Relaxed surfaces of TaSc2B6 (P6/mmm)

Miller indices refer to the conventional cell with roughly a = 3.1 Å, c = 10.2 Å. A slab's termination, or an adsorbate's site, needn't be the most stable one. Unless it was free, the lattice is the bulk crystal's, which may come from another functional.

A (0001) slab (24 B, 8 Sc and 4 Ta atoms), relaxed in r2SCAN with the first 22 atoms held:
36
Lattice="3.0995 0 0 0 5.3685 0 0 0 35.7249" pbc="T T F"
B 1.55 0.895 12.748
B 0 1.79 12.748
B 0 3.579 12.748
B 1.55 4.474 12.748
Ta 0 0 14.425
Ta 1.55 2.684 14.425
B 1.55 0.895 16.103
B 0 1.79 16.103
B 0 3.579 16.103
B 1.55 4.474 16.103
Sc 0 0 17.862
Sc 1.55 2.684 17.862
B 1.55 0.895 19.632
B 0 1.79 19.632
B 0 3.579 19.632
B 1.55 4.474 19.632
Sc 0 0 21.401
Sc 1.55 2.684 21.401
B 1.55 0.895 23.16
B 0 1.79 23.16
B 0 3.579 23.16
B 1.55 4.474 23.16
Sc 0 0 7.618
B 1.55 0.936 9.2
B 0 1.795 9.215
B 0 3.574 9.215
B 1.55 4.433 9.2
Sc 0 0 10.977
Sc 1.55 2.684 10.989
Ta 0 0 24.816
Ta 1.55 2.684 24.852
B 1.55 0.875 26.493
B 0 1.752 26.532
B 0 3.617 26.532
B 1.55 4.493 26.493
Sc 1.55 2.684 28.13

A (0001) slab (12 B, 4 Sc and 2 Ta atoms), relaxed in r2SCAN with the first 9 atoms held:
18
Lattice="3.0995 0 0 -1.5498 2.6843 0 0 0 33.9652" pbc="T T F"
B 1.55 0.895 12.748
B 0 1.79 12.748
Ta 0 0 14.425
B 1.55 0.895 16.103
B 0 1.79 16.103
Sc 0 0 17.862
B 1.55 0.895 19.632
B 0 1.79 19.632
Sc 0 0 21.401
Sc 0 0 7.484
B 1.55 0.895 9.206
B 0 1.79 9.206
Sc 0 0 10.995
B 1.55 0.895 23.172
B 0 1.79 23.172
Ta 0 0 24.841
B 1.55 0.895 26.452
B 0 1.79 26.452

A (10-13) slab (30 B, 10 Sc and 5 Ta atoms), relaxed in r2SCAN:
45
Lattice="3.0995 0 0 1.5498 13.163 0 0 0 24.172" pbc="T T F"
B 1.55 0.748 7.599
B 3.1 5.299 7.634
Sc 3.1 2.714 7.718
Sc 1.55 7.177 7.75
B 1.55 9.823 7.67
Ta 3.1 11.536 8
B 3.1 0.212 8.085
B 1.55 4.714 8.123
B 3.1 9.171 8.167
B 1.55 3.53 9.547
B 3.1 8.036 9.609
B 1.55 12.304 9.637
Sc 1.55 1.075 9.984
Sc 3.1 5.526 9.983
Ta 1.55 9.876 10.026
B 3.1 3.007 10.258
B 1.55 7.474 10.309
B 3.1 11.739 10.314
B 3.1 1.928 11.733
B 1.55 6.367 11.726
B 3.1 10.654 11.749
Sc 1.55 3.879 12.06
Ta 3.1 8.237 12.086
Sc 1.55 12.594 12.112
B 1.55 1.382 12.439
B 3.1 5.819 12.423
B 1.55 10.106 12.446
B 1.55 0.303 13.914
B 3.1 4.734 13.858
B 1.55 9 13.863
Ta 1.55 6.597 14.146
Sc 3.1 2.235 14.188
Sc 3.1 10.947 14.189
B 1.55 4.169 14.535
B 3.1 8.437 14.563
B 1.55 12.943 14.625
B 3.1 7.303 16.005
B 1.55 11.759 16.049
B 1.55 3.098 16.087
Ta 3.1 4.938 16.172
Sc 1.55 9.296 16.422
Sc 1.55 0.596 16.454
B 1.55 6.65 16.502
B 3.1 11.174 16.538
B 3.1 2.562 16.573

A (11-26) slab (54 B, 18 Sc and 9 Ta atoms), relaxed in r2SCAN:
81
Lattice="5.3685 0 0 0 13.96 0 0 0 24.2246" pbc="T T F"
Sc 2.684 3.626 7.392
Sc 2.684 8.4 7.494
B 1.874 1.202 7.59
B 3.494 1.202 7.59
B 1.889 5.942 7.619
B 3.48 5.942 7.619
B 1.83 10.789 7.704
B 3.538 10.789 7.704
Ta 2.684 12.94 7.698
B 0.88 0.147 8.534
B 4.488 0.147 8.534
Sc 0 2.527 8.539
B 0.876 4.917 8.565
B 4.493 4.917 8.565
Sc 0 7.279 8.587
B 0.903 9.65 8.629
B 4.466 9.65 8.629
Ta 0 11.884 8.707
B 1.795 3.884 9.745
B 3.574 3.884 9.745
Sc 2.684 1.54 9.838
Sc 2.684 6.266 9.843
B 1.786 8.604 9.816
B 3.583 8.604 9.816
B 1.796 13.141 9.826
B 3.573 13.141 9.826
Ta 2.684 10.854 9.905
Sc 0 0.493 10.939
B 0.886 2.837 10.913
B 4.482 2.837 10.913
Sc 0 5.208 10.919
B 0.895 7.555 10.953
B 4.474 7.555 10.953
Ta 0 9.82 10.967
B 0.889 12.108 10.958
B 4.479 12.108 10.958
B 1.787 1.819 12.112
B 3.582 1.819 12.112
Sc 2.684 4.174 12.079
B 1.783 6.524 12.109
B 3.586 6.524 12.109
Ta 2.684 8.799 12.112
B 1.783 11.074 12.116
B 3.586 11.074 12.116
Sc 2.684 13.424 12.146
B 0.886 0.8 13.312
B 4.482 0.8 13.312
Sc 0 3.145 13.286
B 0.889 5.489 13.267
B 4.479 5.489 13.267
Ta 0 7.777 13.258
B 0.895 10.043 13.271
B 4.474 10.043 13.271
Sc 0 12.389 13.306
Ta 2.684 6.743 14.319
Sc 2.684 2.097 14.387
B 1.796 4.456 14.399
B 3.573 4.456 14.399
B 1.786 8.994 14.408
B 3.583 8.994 14.408
Sc 2.684 11.331 14.381
B 1.795 13.713 14.48
B 3.574 13.713 14.48
Ta 0 5.713 15.517
B 0.903 7.947 15.595
B 4.466 7.947 15.595
Sc 0 10.319 15.638
Sc 0 1.11 15.686
B 0.88 3.491 15.691
B 4.488 3.491 15.691
B 0.876 12.681 15.66
B 4.493 12.681 15.66
Ta 2.684 4.657 16.527
B 1.83 6.808 16.52
B 3.538 6.808 16.52
B 1.874 2.435 16.635
B 3.494 2.435 16.635
B 1.889 11.655 16.606
B 3.48 11.655 16.606
Sc 2.684 9.197 16.731
Sc 2.684 0.012 16.833

A (10-12) slab (60 B, 20 Sc and 10 Ta atoms), relaxed in r2SCAN with the first 36 atoms held:
90
Lattice="3.0995 0 0 0 23.4299 0 0 0 26.8556" pbc="T T F"
Ta 1.55 8.025 11.426
B 0 9.926 11.4
Ta 1.55 19.74 11.426
B 0 21.641 11.4
B 0 6.124 11.453
B 0 17.839 11.453
B 1.55 1.757 12.222
Sc 0 3.74 12.237
B 1.55 5.714 12.248
B 1.55 13.472 12.222
Sc 0 15.455 12.237
B 1.55 17.429 12.248
B 0 1.347 13.017
B 0 9.106 12.99
Sc 1.55 11.08 13.001
B 0 13.062 13.017
B 0 20.821 12.99
Sc 1.55 22.795 13.001
B 1.55 4.894 13.839
Ta 0 6.795 13.812
B 1.55 8.696 13.786
B 1.55 16.608 13.839
Ta 0 18.51 13.812
B 1.55 20.411 13.786
B 0 0.527 14.607
Sc 1.55 2.51 14.623
B 0 4.484 14.634
B 0 12.242 14.607
Sc 1.55 14.224 14.623
B 0 16.198 14.634
B 1.55 0.117 15.403
B 1.55 7.876 15.376
Sc 0 9.85 15.387
B 1.55 11.832 15.403
B 1.55 19.59 15.376
Sc 0 21.564 15.387
Sc 0 17.878 7.453
B 1.55 16.076 7.603
B 1.55 3.959 7.664
Sc 1.55 1.598 8.105
B 0 3.748 8.065
Sc 1.55 13.533 8.144
B 0 15.571 8.197
B 0 11.581 8.354
B 0 23.191 8.352
B 1.55 11.131 8.92
B 1.55 22.761 8.957
B 1.55 19.107 9.075
B 1.55 7.55 9.154
Ta 0 9.298 9.157
Ta 0 20.969 9.17
B 0 2.937 9.77
Sc 1.55 5.056 9.792
B 0 7.013 9.8
B 0 14.668 9.797
B 0 18.655 9.833
Sc 1.55 16.713 9.887
Sc 0 0.591 10.638
B 1.55 2.572 10.565
B 1.55 10.348 10.626
Sc 0 12.327 10.644
B 1.55 14.275 10.592
B 1.55 22.042 10.633
Ta 1.55 17.307 16.143
B 0 3.681 16.222
Ta 1.55 5.567 16.151
B 0 7.448 16.194
B 0 15.399 16.237
B 0 19.201 16.185
Sc 0 1.282 16.959
B 1.55 3.249 16.984
B 1.55 10.924 17.03
B 1.55 14.968 17.027
B 1.55 22.739 17.02
Sc 0 12.926 17.103
B 0 10.453 17.634
B 0 6.598 17.836
B 0 18.412 17.83
Sc 1.55 20.364 17.834
B 0 22.372 17.79
Sc 1.55 8.613 17.869
Ta 0 4.309 18.451
B 1.55 6.053 18.455
Ta 0 16.191 18.454
B 1.55 17.91 18.45
B 1.55 2.476 18.676
B 1.55 14.306 18.775
B 0 14.102 19.24
B 0 2.01 19.255
Sc 1.55 0.125 19.391
